Relaxed structures from a DFT study of Ag at the Σ3 (111)[1-10] symmetric tilt grain boundary in bcc Mo

They can include metastable forms and reference structures, such as a clean host or a free molecule. Learned potentials proposed many of the starting structures, and made any amorphous part.

A periodic cell (1 Ag and 127 Mo atoms), relaxed in r2SCAN:
128
Lattice="12.6031 0 0 0 12.6031 0 0 0 12.6031" pbc="T T T"
Ag 0 0.001 0
Mo 3.115 0.001 0
Mo 6.301 0.001 0
Mo 9.488 0 -0.001
Mo 0 3.116 -0.001
Mo 6.301 3.151 -0.001
Mo 9.447 3.156 0
Mo 0 6.302 0
Mo 3.15 6.302 -0.001
Mo 6.301 6.302 0
Mo 9.452 6.302 0
Mo 3.156 9.448 -0.001
Mo 9.447 9.448 0.001
Mo -0.001 9.488 0
Mo 6.301 9.454 0
Mo 1.61 1.611 1.61
Mo 4.73 1.575 1.574
Mo 7.871 1.575 1.575
Mo 10.992 1.613 1.61
Mo 1.574 4.732 1.573
Mo 4.725 4.726 1.574
Mo 7.878 4.726 1.574
Mo 11.03 4.732 1.573
Mo 1.574 7.872 1.574
Mo 4.725 7.879 1.575
Mo 7.878 7.878 1.574
Mo 11.028 7.872 1.574
Mo 1.611 10.994 1.609
Mo 4.731 11.03 1.573
Mo 7.872 11.029 1.574
Mo 10.991 10.992 1.611
Mo -0.001 0.001 3.113
Mo 6.301 0 3.148
Mo 6.301 3.151 3.15
Mo 0 6.302 3.149
Mo 3.15 6.302 3.15
Mo 3.156 0 3.156
Mo 9.447 0.001 3.156
Mo 0.001 3.157 3.155
Mo 3.156 3.156 3.155
Mo 9.447 3.157 3.156
Mo 6.301 6.302 3.155
Mo 9.453 6.302 3.151
Mo 0 9.448 3.155
Mo 3.156 9.448 3.155
Mo 9.447 9.449 3.156
Mo 6.301 9.453 3.15
Mo 1.574 1.575 4.73
Mo 4.725 1.575 4.725
Mo 7.878 1.575 4.725
Mo 11.029 1.575 4.73
Mo 1.574 4.726 4.724
Mo 4.726 4.728 4.726
Mo 7.876 4.727 4.726
Mo 11.028 4.726 4.724
Mo 1.574 7.879 4.724
Mo 4.726 7.877 4.727
Mo 7.876 7.877 4.726
Mo 11.029 7.878 4.724
Mo 1.574 11.03 4.731
Mo 4.724 11.029 4.724
Mo 7.878 11.03 4.725
Mo 11.029 11.029 4.731
Mo 0 0.001 6.301
Mo 3.149 0.001 6.302
Mo 6.301 0.001 6.301
Mo 9.454 0.001 6.301
Mo 0 3.151 6.301
Mo 3.15 3.151 6.301
Mo 6.301 3.157 6.301
Mo 9.452 3.151 6.302
Mo 0 6.302 6.301
Mo 3.156 6.302 6.301
Mo 6.301 6.302 6.301
Mo 9.446 6.302 6.301
Mo 6.302 9.447 6.301
Mo -0.001 9.454 6.301
Mo 3.15 9.453 6.301
Mo 9.452 9.453 6.301
Mo 1.574 1.575 7.871
Mo 4.725 1.575 7.878
Mo 7.878 1.575 7.878
Mo 11.029 1.575 7.871
Mo 1.574 4.726 7.878
Mo 4.727 4.727 7.876
Mo 7.876 4.727 7.876
Mo 11.028 4.725 7.878
Mo 1.574 7.878 7.878
Mo 4.726 7.877 7.876
Mo 7.876 7.876 7.876
Mo 11.028 7.878 7.878
Mo 1.573 11.029 7.872
Mo 4.724 11.029 7.878
Mo 7.878 11.029 7.878
Mo 11.029 11.029 7.872
Mo 3.156 0 9.447
Mo 9.446 0.001 9.446
Mo -0.001 3.156 9.447
Mo 3.155 3.155 9.447
Mo 9.447 3.156 9.447
Mo 6.301 6.302 9.447
Mo 3.155 9.447 9.446
Mo 9.446 9.448 9.447
Mo 12.602 9.448 9.447
Mo 0 0.001 9.489
Mo 6.301 0.001 9.454
Mo 6.301 3.151 9.452
Mo -0.001 6.302 9.453
Mo 3.15 6.302 9.452
Mo 9.452 6.302 9.453
Mo 6.301 9.453 9.453
Mo 1.611 1.612 10.991
Mo 4.731 1.575 11.028
Mo 7.872 1.574 11.03
Mo 10.991 1.611 10.992
Mo 1.574 4.732 11.028
Mo 4.724 4.726 11.028
Mo 7.878 4.726 11.028
Mo 11.029 4.732 11.029
Mo 1.573 7.872 11.029
Mo 4.724 7.878 11.028
Mo 7.878 7.878 11.028
Mo 11.028 7.872 11.029
Mo 1.61 10.992 10.992
Mo 4.731 11.029 11.028
Mo 7.872 11.029 11.028
Mo 10.993 10.993 10.993
Mo 3.156 3.157 12.602

A periodic cell (1 Ag and 128 Mo atoms), relaxed in r2SCAN:
129
Lattice="12.6031 0 0 0 12.6031 0 0 0 12.6031" pbc="T T T"
Mo 6.309 3.041 0.002
Mo 0.026 3.136 0.002
Mo 9.496 3.105 0.002
Mo 3.171 3.156 0.004
Mo 0.011 6.29 0.002
Mo 3.045 6.277 0.004
Mo 9.56 6.293 0.002
Mo 5.369 7.236 0.006
Mo 0.005 9.441 0.002
Mo 3.169 9.434 0.002
Mo 9.444 9.433 0.002
Mo 6.323 9.558 0
Mo 0.013 12.589 0.002
Mo 3.161 12.597 0.003
Mo 6.312 12.59 0.002
Mo 9.466 12.576 0.001
Mo 7.902 1.524 1.582
Mo 11.055 1.546 1.572
Mo 1.599 1.569 1.575
Mo 4.745 1.574 1.576
Mo 1.573 4.702 1.59
Mo 4.73 4.736 1.593
Mo 11.079 4.699 1.581
Mo 1.545 7.883 1.601
Mo 7.867 7.873 1.592
Mo 11.029 7.858 1.575
Mo 1.576 11.028 1.57
Mo 7.902 11.03 1.589
Mo 11.034 11.004 1.577
Mo 4.721 11.059 1.6
Mo 8.077 4.53 1.871
Mo 4.543 8.061 1.977
Mo 3.159 0.019 3.158
Mo 6.313 0.002 3.158
Mo 0.031 3.132 3.155
Mo 3.176 3.149 3.152
Mo 6.316 3.118 3.181
Mo 9.528 3.075 3.213
Mo -0.001 6.289 3.158
Mo 3.101 6.263 3.209
Mo 6.315 6.29 3.165
Mo 9.488 6.285 3.182
Mo 9.456 9.427 3.151
Mo 12.583 9.444 3.157
Mo 3.062 9.541 3.238
Mo 6.341 9.502 3.206
Mo 0.012 12.59 3.153
Mo 9.471 12.572 3.155
Mo 7.893 1.548 4.74
Mo 11.056 1.548 4.731
Mo 1.591 1.57 4.728
Mo 4.739 1.573 4.727
Mo 1.585 4.707 4.735
Mo 4.745 4.72 4.737
Mo 11.054 4.71 4.74
Mo 1.561 7.871 4.749
Mo 7.883 7.858 4.736
Mo 11.029 7.864 4.726
Mo 1.559 11.044 4.741
Mo 4.733 11.043 4.749
Mo 7.896 11.017 4.734
Mo 11.032 11.012 4.729
Mo 7.895 4.708 4.78
Mo 4.73 7.873 4.795
Mo 3.157 0.01 6.304
Mo 0.028 3.135 6.303
Mo 3.167 3.145 6.304
Mo 6.315 3.136 6.304
Mo 9.479 3.123 6.302
Mo 0.007 6.288 6.303
Mo 3.149 6.288 6.305
Mo 6.311 6.291 6.304
Mo 9.466 6.286 6.303
Mo 9.457 9.434 6.303
Mo 12.591 9.446 6.304
Mo 3.141 9.461 6.305
Mo 6.315 9.454 6.303
Mo 0.007 12.595 6.304
Mo 6.314 12.596 6.304
Mo 9.466 12.575 6.303
Mo 7.894 4.708 7.827
Mo 4.731 7.871 7.813
Mo 7.893 1.547 7.866
Mo 11.055 1.546 7.874
Mo 1.591 1.569 7.877
Mo 4.738 1.573 7.881
Mo 1.585 4.706 7.873
Mo 4.745 4.719 7.87
Mo 11.054 4.708 7.864
Mo 1.562 7.869 7.86
Mo 7.883 7.857 7.87
Mo 11.028 7.863 7.881
Mo 1.558 11.042 7.867
Mo 4.732 11.042 7.86
Mo 7.895 11.017 7.872
Mo 11.032 11.011 7.879
Mo 6.313 -0.001 9.449
Mo 6.314 3.114 9.425
Mo 9.527 3.072 9.391
Mo 3.099 6.263 9.401
Mo 6.312 6.285 9.443
Mo 9.486 6.286 9.424
Mo 12.601 6.289 9.449
Mo 12.583 9.444 9.45
Mo 3.063 9.539 9.373
Mo 6.339 9.501 9.4
Mo 3.157 0.019 9.451
Mo 0.03 3.131 9.451
Mo 3.174 3.148 9.457
Mo 9.454 9.426 9.456
Mo 0.012 12.59 9.455
Mo 9.47 12.571 9.451
Mo 4.544 8.057 10.634
Mo 8.077 4.523 10.732
Mo 7.901 1.523 11.025
Mo 11.056 1.545 11.033
Mo 1.598 1.567 11.03
Mo 4.743 1.573 11.032
Mo 1.573 4.701 11.019
Mo 4.727 4.736 11.015
Mo 11.079 4.699 11.023
Mo 1.544 7.882 11.009
Mo 7.865 7.873 11.013
Mo 11.028 7.856 11.031
Mo 1.575 11.027 11.039
Mo 7.901 11.03 11.018
Mo 11.033 11.004 11.031
Mo 4.718 11.058 11.007
Ag 6.995 5.606 12.6

A periodic cell (1 Ag and 119 Mo atoms), relaxed in r2SCAN with the first 20 atoms held:
120
Lattice="8.9117 0 0 4.4559 7.7178 0 0 0 27.8113" pbc="T T T"
Mo 3.343 1.931 0.007
Mo 7.799 1.931 0.007
Mo 5.571 5.79 0.007
Mo 10.027 5.79 0.007
Mo 1.059 0.777 1.217
Mo 5.514 0.777 1.217
Mo 3.287 4.636 1.217
Mo 7.742 4.636 1.217
Mo 5.517 3.34 1.918
Mo 9.973 3.34 1.918
Mo 7.745 7.199 1.918
Mo 12.201 7.199 1.918
Mo 5.622 3.091 25.906
Mo 10.078 3.091 25.906
Mo 7.85 6.95 25.906
Mo 12.306 6.95 25.906
Mo 1.17 0.511 26.603
Mo 5.626 0.511 26.603
Mo 3.398 4.37 26.603
Mo 7.854 4.37 26.603
Mo 3.286 2.06 2.86
Mo 7.742 2.059 2.858
Mo 5.513 5.92 2.859
Mo 9.97 5.92 2.859
Mo 1.063 0.764 3.789
Mo 5.519 0.763 3.789
Mo 3.291 4.624 3.788
Mo 7.747 4.624 3.789
Mo 5.518 3.341 4.677
Mo 9.971 3.341 4.677
Mo 7.745 7.198 4.678
Mo 12.2 7.2 4.68
Mo 3.289 2.05 5.582
Mo 7.745 2.048 5.581
Mo 5.515 5.908 5.58
Mo 9.975 5.908 5.58
Mo 1.066 0.763 6.5
Mo 5.516 0.763 6.5
Mo 3.291 4.616 6.5
Mo 7.746 4.619 6.5
Mo 5.522 3.333 7.408
Mo 9.973 3.333 7.408
Mo 7.747 7.188 7.404
Mo 12.203 7.19 7.415
Mo 3.292 2.043 8.319
Mo 7.749 2.039 8.323
Mo 5.515 5.906 8.322
Mo 9.981 5.905 8.322
Mo 1.069 0.757 9.234
Mo 5.515 0.757 9.235
Mo 3.292 4.605 9.234
Mo 7.749 4.612 9.23
Mo 5.531 3.324 10.116
Mo 9.973 3.322 10.119
Mo 7.752 7.166 10.113
Mo 12.206 7.178 10.133
Mo 3.294 2.035 11.043
Mo 7.751 2.022 11.046
Mo 5.503 5.903 11.046
Mo 9.995 5.901 11.047
Mo 1.083 0.747 12.003
Mo 5.511 0.748 12.002
Mo 3.297 4.59 12.012
Mo 7.758 4.592 11.977
Mo 7.752 7.114 12.648
Mo 5.571 3.341 12.676
Mo 9.937 3.337 12.694
Mo 12.206 7.178 12.7
Ag 3.346 1.934 13.911
Mo 7.796 1.917 13.905
Mo 5.56 5.791 13.919
Mo 10.034 5.792 13.913
Mo 7.842 6.921 15.125
Mo 12.299 6.966 15.122
Mo 5.66 3.14 15.153
Mo 10.017 3.145 15.173
Mo 5.606 0.548 15.811
Mo 1.169 0.551 15.816
Mo 3.385 4.385 15.821
Mo 7.838 4.409 15.847
Mo 3.389 1.82 16.78
Mo 7.843 1.801 16.776
Mo 5.604 5.689 16.777
Mo 10.086 5.692 16.777
Mo 5.624 3.115 17.708
Mo 10.061 3.116 17.71
Mo 7.843 6.963 17.703
Mo 12.3 6.97 17.689
Mo 1.168 0.533 18.59
Mo 5.613 0.533 18.59
Mo 3.391 4.382 18.589
Mo 7.846 4.389 18.593
Mo 3.391 1.817 19.503
Mo 7.847 1.811 19.502
Mo 5.615 5.679 19.499
Mo 10.08 5.68 19.5
Mo 5.622 3.101 20.416
Mo 10.073 3.101 20.418
Mo 7.848 6.955 20.414
Mo 12.303 6.957 20.408
Mo 1.169 0.525 21.322
Mo 5.618 0.525 21.323
Mo 3.393 4.379 21.322
Mo 7.849 4.383 21.322
Mo 3.395 1.803 22.241
Mo 7.85 1.802 22.242
Mo 5.622 5.664 22.241
Mo 10.08 5.664 22.242
Mo 5.625 3.089 23.145
Mo 10.079 3.089 23.145
Mo 7.852 6.947 23.145
Mo 12.308 6.947 23.142
Mo 1.166 0.521 24.034
Mo 5.622 0.522 24.034
Mo 3.394 4.381 24.034
Mo 7.85 4.381 24.033
Mo 3.398 1.796 24.963
Mo 7.854 1.795 24.964
Mo 5.625 5.656 24.964
Mo 10.082 5.656 24.964

A periodic cell (1 Ag and 119 Mo atoms), relaxed in r2SCAN with the first 20 atoms held:
120
Lattice="8.9117 0 0 4.4559 7.7178 0 0 0 27.8113" pbc="T T T"
Mo 3.343 1.931 0.007
Mo 7.799 1.931 0.007
Mo 5.571 5.79 0.007
Mo 10.027 5.79 0.007
Mo 1.059 0.777 1.217
Mo 5.514 0.777 1.217
Mo 3.287 4.636 1.217
Mo 7.742 4.636 1.217
Mo 5.517 3.34 1.918
Mo 9.973 3.34 1.918
Mo 7.745 7.199 1.918
Mo 12.201 7.199 1.918
Mo 5.622 3.091 25.906
Mo 10.078 3.091 25.906
Mo 7.85 6.95 25.906
Mo 12.306 6.95 25.906
Mo 1.17 0.511 26.603
Mo 5.626 0.511 26.603
Mo 3.398 4.37 26.603
Mo 7.854 4.37 26.603
Mo 3.287 2.06 2.858
Mo 7.743 2.06 2.857
Mo 5.515 5.918 2.857
Mo 9.971 5.919 2.857
Mo 1.065 0.763 3.79
Mo 5.521 0.763 3.791
Mo 3.292 4.623 3.791
Mo 7.749 4.623 3.791
Mo 5.519 3.34 4.678
Mo 9.975 3.34 4.678
Mo 7.747 7.199 4.678
Mo 12.202 7.199 4.678
Mo 3.293 2.047 5.581
Mo 7.748 2.048 5.581
Mo 5.52 5.907 5.582
Mo 9.976 5.907 5.584
Mo 1.066 0.76 6.501
Mo 5.522 0.76 6.501
Mo 3.295 4.617 6.502
Mo 7.75 4.617 6.502
Mo 5.524 3.33 7.41
Mo 9.98 3.328 7.409
Mo 7.75 7.19 7.41
Mo 12.21 7.19 7.41
Mo 3.297 2.042 8.326
Mo 7.753 2.042 8.326
Mo 5.525 5.902 8.326
Mo 9.981 5.902 8.323
Mo 5.526 0.748 9.236
Mo 1.071 0.751 9.24
Mo 3.296 4.612 9.236
Mo 7.757 4.612 9.235
Mo 5.53 3.315 10.109
Mo 9.985 3.32 10.118
Mo 7.761 7.173 10.124
Mo 12.21 7.173 10.122
Mo 3.305 2.033 11.056
Mo 7.753 2.034 11.055
Mo 5.53 5.889 11.054
Mo 9.985 5.894 11.076
Mo 1.075 0.74 11.981
Mo 5.532 0.736 11.992
Mo 3.304 4.596 11.981
Mo 7.762 4.597 11.983
Mo 5.533 3.313 12.668
Mo 9.989 3.291 12.682
Mo 7.747 7.173 12.694
Mo 12.231 7.173 12.689
Mo 3.348 1.931 13.943
Mo 7.801 1.927 13.945
Mo 5.571 5.765 13.937
Mo 10.03 5.779 13.937
Mo 5.613 3.105 15.098
Mo 10.067 3.217 15.117
Mo 7.923 6.925 15.125
Mo 12.21 6.925 15.121
Ag 1.149 0.563 15.46
Mo 5.612 0.541 15.881
Mo 3.382 4.403 15.877
Mo 7.841 4.403 15.877
Mo 5.616 5.666 16.749
Mo 3.404 1.827 16.759
Mo 7.824 1.829 16.764
Mo 10.073 5.678 16.796
Mo 5.616 3.108 17.724
Mo 10.071 3.078 17.697
Mo 7.824 6.976 17.709
Mo 12.322 6.978 17.704
Mo 1.165 0.525 18.593
Mo 5.619 0.527 18.597
Mo 3.392 4.386 18.595
Mo 7.846 4.387 18.595
Mo 3.395 1.816 19.497
Mo 7.844 1.816 19.497
Mo 5.619 5.667 19.498
Mo 10.077 5.67 19.489
Mo 5.62 3.096 20.415
Mo 10.076 3.099 20.414
Mo 7.851 6.952 20.416
Mo 12.301 6.953 20.415
Mo 1.166 0.52 21.304
Mo 5.622 0.516 21.324
Mo 3.39 4.381 21.324
Mo 7.853 4.381 21.324
Mo 3.396 1.802 22.236
Mo 7.851 1.802 22.236
Mo 5.623 5.66 22.237
Mo 10.079 5.66 22.244
Mo 5.624 3.087 23.145
Mo 10.08 3.08 23.142
Mo 7.847 6.949 23.143
Mo 12.313 6.949 23.142
Mo 1.167 0.52 24.036
Mo 5.622 0.521 24.033
Mo 3.395 4.379 24.033
Mo 7.85 4.379 24.033
Mo 3.399 1.796 24.966
Mo 7.853 1.796 24.966
Mo 5.626 5.654 24.965
Mo 10.082 5.653 24.96

A periodic cell (1 Ag and 119 Mo atoms), relaxed in r2SCAN with the first 20 atoms held:
120
Lattice="8.9117 0 0 4.4559 7.7178 0 0 0 27.8113" pbc="T T T"
Mo 3.343 1.931 0.007
Mo 7.799 1.931 0.007
Mo 5.571 5.79 0.007
Mo 10.027 5.79 0.007
Mo 1.059 0.777 1.217
Mo 5.514 0.777 1.217
Mo 3.287 4.636 1.217
Mo 7.742 4.636 1.217
Mo 5.517 3.34 1.918
Mo 9.973 3.34 1.918
Mo 7.745 7.199 1.918
Mo 12.201 7.199 1.918
Mo 5.622 3.091 25.906
Mo 10.078 3.091 25.906
Mo 7.85 6.95 25.906
Mo 12.306 6.95 25.906
Mo 1.17 0.511 26.603
Mo 5.626 0.511 26.603
Mo 3.398 4.37 26.603
Mo 7.854 4.37 26.603
Mo 3.288 2.062 2.856
Mo 7.741 2.062 2.856
Mo 5.514 5.92 2.857
Mo 9.97 5.92 2.863
Mo 1.062 0.767 3.787
Mo 5.519 0.767 3.789
Mo 3.291 4.625 3.79
Mo 7.746 4.626 3.79
Mo 5.516 3.345 4.678
Mo 9.972 3.339 4.679
Mo 7.739 7.207 4.68
Mo 12.205 7.207 4.68
Mo 3.289 2.054 5.586
Mo 7.743 2.054 5.586
Mo 5.516 5.913 5.584
Mo 9.972 5.913 5.577
Mo 1.061 0.768 6.518
Mo 5.518 0.763 6.498
Mo 3.285 4.627 6.499
Mo 7.75 4.627 6.499
Mo 5.518 3.338 7.408
Mo 9.975 3.341 7.406
Mo 7.748 7.195 7.409
Mo 12.2 7.195 7.408
Mo 3.296 2.052 8.325
Mo 7.742 2.053 8.325
Mo 5.519 5.906 8.324
Mo 9.973 5.914 8.334
Mo 1.062 0.763 9.231
Mo 5.52 0.761 9.229
Mo 3.29 4.619 9.227
Mo 7.748 4.619 9.227
Mo 5.522 3.327 10.098
Mo 9.977 3.306 10.113
Mo 7.724 7.198 10.124
Mo 12.23 7.197 10.121
Mo 9.976 5.902 11.03
Mo 3.307 2.052 11.065
Mo 7.737 2.05 11.072
Mo 5.52 5.875 11.059
Mo 5.527 0.741 11.947
Mo 3.296 4.604 11.944
Mo 7.756 4.602 11.948
Ag 1.077 0.726 12.35
Mo 5.518 3.32 12.723
Mo 9.982 3.41 12.698
Mo 7.838 7.126 12.702
Mo 12.124 7.125 12.702
Mo 3.349 1.93 13.883
Mo 7.786 1.935 13.892
Mo 5.573 5.787 13.877
Mo 10.026 5.792 13.891
Mo 10.073 3.097 15.126
Mo 7.832 6.975 15.135
Mo 12.317 6.976 15.132
Mo 5.623 3.106 15.151
Mo 1.166 0.534 15.84
Mo 5.619 0.537 15.841
Mo 3.391 4.395 15.831
Mo 7.848 4.396 15.838
Mo 10.08 5.674 16.746
Mo 3.398 1.818 16.766
Mo 7.849 1.818 16.769
Mo 5.622 5.671 16.766
Mo 5.621 3.104 17.711
Mo 10.077 3.109 17.697
Mo 7.852 6.962 17.703
Mo 12.303 6.961 17.7
Mo 1.169 0.524 18.582
Mo 5.624 0.521 18.586
Mo 3.394 4.385 18.587
Mo 7.855 4.385 18.587
Mo 3.396 1.811 19.495
Mo 7.853 1.811 19.495
Mo 5.625 5.67 19.496
Mo 10.081 5.669 19.497
Mo 5.625 3.093 20.412
Mo 10.081 3.091 20.411
Mo 7.851 6.954 20.412
Mo 12.311 6.954 20.412
Mo 1.17 0.518 21.32
Mo 5.625 0.519 21.32
Mo 3.398 4.377 21.32
Mo 7.853 4.377 21.32
Mo 3.398 1.799 22.24
Mo 7.854 1.8 22.24
Mo 5.626 5.659 22.24
Mo 10.082 5.658 22.236
Mo 5.627 3.085 23.144
Mo 10.083 3.086 23.143
Mo 7.855 6.944 23.144
Mo 12.31 6.944 23.144
Mo 1.168 0.52 24.032
Mo 5.624 0.519 24.031
Mo 3.396 4.379 24.031
Mo 7.853 4.379 24.031
Mo 3.399 1.795 24.965
Mo 7.855 1.795 24.965
Mo 5.627 5.654 24.965
Mo 10.083 5.654 24.965

A periodic cell (1 Ag and 119 Mo atoms), relaxed in r2SCAN with the first 20 atoms held:
120
Lattice="8.9117 0 0 4.4559 7.7178 0 0 0 27.8113" pbc="T T T"
Mo 3.343 1.931 0.007
Mo 7.799 1.931 0.007
Mo 5.571 5.79 0.007
Mo 10.027 5.79 0.007
Mo 1.059 0.777 1.217
Mo 5.514 0.777 1.217
Mo 3.287 4.636 1.217
Mo 7.742 4.636 1.217
Mo 5.517 3.34 1.918
Mo 9.973 3.34 1.918
Mo 7.745 7.199 1.918
Mo 12.201 7.199 1.918
Mo 5.622 3.091 25.906
Mo 10.078 3.091 25.906
Mo 7.85 6.95 25.906
Mo 12.306 6.95 25.906
Mo 1.17 0.511 26.603
Mo 5.626 0.511 26.603
Mo 3.398 4.37 26.603
Mo 7.854 4.37 26.603
Mo 3.287 2.063 2.857
Mo 7.741 2.063 2.857
Mo 5.514 5.922 2.857
Mo 9.97 5.922 2.857
Mo 1.063 0.769 3.79
Mo 5.519 0.769 3.789
Mo 3.292 4.628 3.789
Mo 7.747 4.628 3.789
Mo 5.517 3.349 4.681
Mo 9.973 3.349 4.678
Mo 7.745 7.206 4.677
Mo 12.201 7.207 4.678
Mo 3.289 2.059 5.581
Mo 7.747 2.059 5.58
Mo 5.517 5.918 5.582
Mo 9.974 5.918 5.581
Mo 1.063 0.772 6.498
Mo 5.519 0.771 6.499
Mo 3.29 4.631 6.502
Mo 7.748 4.631 6.501
Mo 5.521 3.344 7.409
Mo 9.975 3.346 7.409
Mo 7.749 7.204 7.407
Mo 12.203 7.205 7.408
Mo 3.293 2.06 8.328
Mo 7.749 2.06 8.328
Mo 5.521 5.917 8.328
Mo 9.977 5.917 8.33
Mo 1.066 0.769 9.227
Mo 5.52 0.776 9.228
Mo 3.297 4.631 9.232
Mo 7.744 4.632 9.231
Mo 5.524 3.338 10.123
Mo 9.981 3.339 10.121
Mo 7.753 7.192 10.116
Mo 12.208 7.191 10.118
Mo 3.295 2.062 11.05
Mo 7.75 2.06 11.043
Mo 5.521 5.912 11.064
Mo 9.978 5.918 11.056
Mo 1.076 0.753 11.959
Mo 5.525 0.775 11.971
Mo 3.32 4.61 12.015
Mo 7.736 4.614 12
Mo 5.53 3.323 12.735
Mo 9.973 3.322 12.699
Mo 7.749 7.215 12.706
Mo 12.211 7.221 12.705
Mo 7.818 1.927 13.841
Mo 3.336 1.929 13.86
Mo 5.574 5.802 13.879
Mo 10.034 5.782 13.87
Mo 10.09 3.102 15.124
Mo 7.87 6.934 15.131
Mo 12.307 6.934 15.128
Ag 5.617 3.107 15.241
Mo 1.175 0.522 15.785
Mo 5.634 0.463 15.792
Mo 3.338 4.411 15.827
Mo 7.915 4.401 15.812
Mo 3.431 1.813 16.741
Mo 7.832 1.816 16.733
Mo 5.633 5.635 16.753
Mo 10.088 5.661 16.79
Mo 10.083 3.075 17.695
Mo 7.845 6.962 17.693
Mo 12.327 6.964 17.694
Mo 5.632 3.088 17.831
Mo 1.176 0.516 18.562
Mo 5.634 0.517 18.591
Mo 3.403 4.369 18.592
Mo 7.861 4.368 18.593
Mo 3.393 1.797 19.5
Mo 7.87 1.797 19.5
Mo 5.631 5.672 19.498
Mo 10.087 5.661 19.485
Mo 5.63 3.087 20.439
Mo 10.087 3.083 20.412
Mo 7.855 6.947 20.41
Mo 12.319 6.946 20.41
Mo 1.175 0.511 21.323
Mo 5.63 0.51 21.321
Mo 3.399 4.375 21.322
Mo 7.861 4.375 21.322
Mo 3.402 1.795 22.241
Mo 7.858 1.795 22.24
Mo 5.63 5.654 22.241
Mo 10.086 5.655 22.239
Mo 10.085 3.082 23.143
Mo 7.857 6.941 23.143
Mo 12.313 6.941 23.143
Mo 5.629 3.082 23.151
Mo 1.17 0.517 24.033
Mo 5.626 0.515 24.035
Mo 3.396 4.377 24.036
Mo 7.856 4.376 24.036
Mo 3.399 1.793 24.968
Mo 7.856 1.793 24.968
Mo 5.628 5.654 24.967
Mo 10.083 5.652 24.965

A periodic cell (1 Ag and 119 Mo atoms), relaxed in r2SCAN with the first 20 atoms held:
120
Lattice="8.9117 0 0 4.4559 7.7178 0 0 0 27.8113" pbc="T T T"
Mo 3.343 1.931 0.007
Mo 7.799 1.931 0.007
Mo 5.571 5.79 0.007
Mo 10.027 5.79 0.007
Mo 1.059 0.777 1.217
Mo 5.514 0.777 1.217
Mo 3.287 4.636 1.217
Mo 7.742 4.636 1.217
Mo 5.517 3.34 1.918
Mo 9.973 3.34 1.918
Mo 7.745 7.199 1.918
Mo 12.201 7.199 1.918
Mo 5.622 3.091 25.906
Mo 10.078 3.091 25.906
Mo 7.85 6.95 25.906
Mo 12.306 6.95 25.906
Mo 1.17 0.511 26.603
Mo 5.626 0.511 26.603
Mo 3.398 4.37 26.603
Mo 7.854 4.37 26.603
Mo 3.285 2.063 2.855
Mo 7.743 2.063 2.855
Mo 5.514 5.923 2.855
Mo 9.97 5.922 2.858
Mo 1.064 0.77 3.79
Mo 5.519 0.768 3.788
Mo 3.29 4.63 3.787
Mo 7.749 4.63 3.787
Mo 5.518 3.348 4.672
Mo 9.973 3.349 4.679
Mo 7.745 7.208 4.679
Mo 12.202 7.208 4.679
Mo 3.291 2.06 5.581
Mo 7.747 2.061 5.58
Mo 5.518 5.919 5.582
Mo 9.975 5.919 5.582
Mo 1.064 0.773 6.499
Mo 5.52 0.77 6.501
Mo 3.29 4.635 6.499
Mo 7.751 4.635 6.5
Mo 5.522 3.346 7.383
Mo 9.977 3.343 7.412
Mo 7.747 7.209 7.41
Mo 12.208 7.21 7.412
Mo 3.285 2.055 8.323
Mo 7.76 2.055 8.324
Mo 5.522 5.932 8.322
Mo 9.978 5.92 8.337
Mo 5.521 0.774 9.232
Mo 3.298 4.633 9.23
Mo 7.747 4.635 9.229
Mo 1.068 0.772 9.26
Mo 5.525 3.344 9.992
Mo 9.982 3.325 10.13
Mo 7.736 7.204 10.126
Mo 12.228 7.203 10.128
Mo 9.98 5.915 11.032
Mo 3.319 2.075 11.078
Mo 7.732 2.073 11.07
Mo 5.524 5.886 11.091
Mo 5.525 0.691 11.993
Mo 1.073 0.766 12.037
Mo 3.257 4.656 12.024
Mo 7.802 4.662 12.017
Ag 5.532 3.314 12.582
Mo 9.98 3.357 12.69
Mo 7.768 7.197 12.696
Mo 12.194 7.198 12.694
Mo 7.818 1.919 13.947
Mo 3.345 1.918 13.96
Mo 5.582 5.799 13.987
Mo 10.033 5.79 13.953
Mo 5.624 3.105 15.088
Mo 10.094 3.077 15.116
Mo 7.837 6.945 15.119
Mo 12.338 6.939 15.117
Mo 5.629 0.547 15.802
Mo 3.411 4.371 15.848
Mo 7.842 4.368 15.831
Mo 1.17 0.533 15.865
Mo 3.409 1.798 16.769
Mo 7.855 1.8 16.762
Mo 5.633 5.658 16.78
Mo 10.088 5.659 16.765
Mo 5.629 3.09 17.7
Mo 10.083 3.096 17.708
Mo 7.861 6.953 17.702
Mo 12.309 6.954 17.704
Mo 1.175 0.516 18.596
Mo 5.633 0.517 18.591
Mo 3.406 4.369 18.594
Mo 7.859 4.368 18.592
Mo 3.403 1.802 19.494
Mo 7.857 1.803 19.494
Mo 5.631 5.661 19.494
Mo 10.086 5.662 19.492
Mo 5.63 3.087 20.413
Mo 10.086 3.088 20.415
Mo 7.858 6.944 20.413
Mo 12.314 6.944 20.414
Mo 1.174 0.512 21.324
Mo 5.63 0.511 21.32
Mo 3.401 4.372 21.323
Mo 7.859 4.372 21.321
Mo 3.402 1.794 22.241
Mo 7.858 1.794 22.24
Mo 5.63 5.655 22.242
Mo 10.085 5.654 22.241
Mo 5.629 3.081 23.142
Mo 10.085 3.082 23.146
Mo 7.857 6.941 23.144
Mo 12.312 6.941 23.145
Mo 1.17 0.517 24.033
Mo 5.626 0.517 24.034
Mo 3.398 4.375 24.033
Mo 7.854 4.375 24.034
Mo 3.4 1.794 24.966
Mo 7.855 1.794 24.966
Mo 5.628 5.652 24.965
Mo 10.083 5.653 24.966
